Relaxed surfaces of CTeTb2 (R-3m)

Miller indices refer to the conventional cell with roughly a = 3.9 Å, c = 21.1 Å. A slab's termination, or an adsorbate's site, needn't be the most stable one. Unless it was free, the lattice is the bulk crystal's, which may come from another functional.

A (10-14) slab (6 C, 12 Tb and 6 Te atoms), relaxed in r2SCAN:
24
Lattice="3.8626 0 0 0 8.2962 0 0 0 29.9426" pbc="T T F"
Te 1.931 2.281 7.55
Tb 0 4.846 7.876
C 1.931 6.445 8.216
Tb 0 8.182 8.223
Tb 1.931 6.582 10.583
C 0 0.052 10.733
Te 0 4.12 10.738
Tb 1.931 1.72 10.904
Tb 0 0.121 13.305
C 1.931 1.813 13.55
Te 1.931 5.952 13.592
Tb 0 3.524 13.806
Tb 1.931 1.871 16.136
C 0 3.582 16.393
Te 0 7.739 16.35
Tb 1.931 5.274 16.637
Tb 0 3.675 19.039
Te 1.931 1.275 19.205
C 1.931 5.343 19.21
Tb 0 7.109 19.36
Tb 1.931 5.51 21.72
C 0 7.247 21.727
Tb 1.931 0.549 22.067
Te 0 3.114 22.393

A (10-17) slab (14 C, 28 Tb and 14 Te atoms), relaxed in r2SCAN:
56
Lattice="7.7251 0 0 -1.9313 10.4812 0 0 0 31.0079" pbc="T T F"
Te -0.001 6.546 7.4
Tb 1.839 4.579 8.701
Tb 5.887 4.583 8.704
C 3.858 3.022 9.119
C 0.003 2.989 9.196
Tb 1.936 1.349 9.261
Tb 5.791 1.359 9.277
Te 1.957 9.399 9.629
Te 5.769 9.405 9.628
Tb 0 7.195 10.591
Tb 3.865 7.26 10.819
C 1.928 5.526 11.035
C 5.797 5.525 11.032
Tb 0.001 3.793 11.432
Tb 3.862 3.825 11.362
Te 1.941 1.476 12.202
Te 5.785 1.489 12.22
Tb 1.92 9.687 12.956
Tb 5.806 9.693 12.951
C -0.002 8.021 13.246
C 3.865 7.991 13.169
Tb 1.912 6.295 13.446
Tb 5.814 6.3 13.456
Te 3.861 4.01 14.438
Te 0.001 3.997 14.462
Tb 1.935 1.714 15.323
Tb 5.79 1.692 15.301
C 7.707 0.001 15.503
C 1.949 10.48 15.505
Tb -0.004 8.767 15.685
Tb 3.867 8.789 15.707
Te 1.931 6.484 16.546
Te 5.795 6.471 16.57
Tb 0.019 4.186 17.562
Tb 3.843 4.182 17.552
C 1.933 2.46 17.762
C 5.791 2.491 17.839
Tb 0.011 0.794 18.052
Tb 3.85 0.788 18.057
Te -0.01 9.005 18.806
Te 3.871 8.992 18.788
Tb 1.93 6.688 19.576
Tb 5.794 6.656 19.646
C 0.003 4.955 19.973
C 3.859 4.956 19.975
Tb 5.792 3.221 20.189
Tb 1.932 3.287 20.417
Te -0.025 1.082 21.379
Te 3.888 1.076 21.38
Tb -0.005 9.132 21.747
Tb 3.865 9.122 21.731
C 1.928 7.492 21.812
C 5.798 7.459 21.889
Tb 0.092 5.902 22.307
Tb 3.769 5.899 22.304
Te 1.932 3.936 23.608
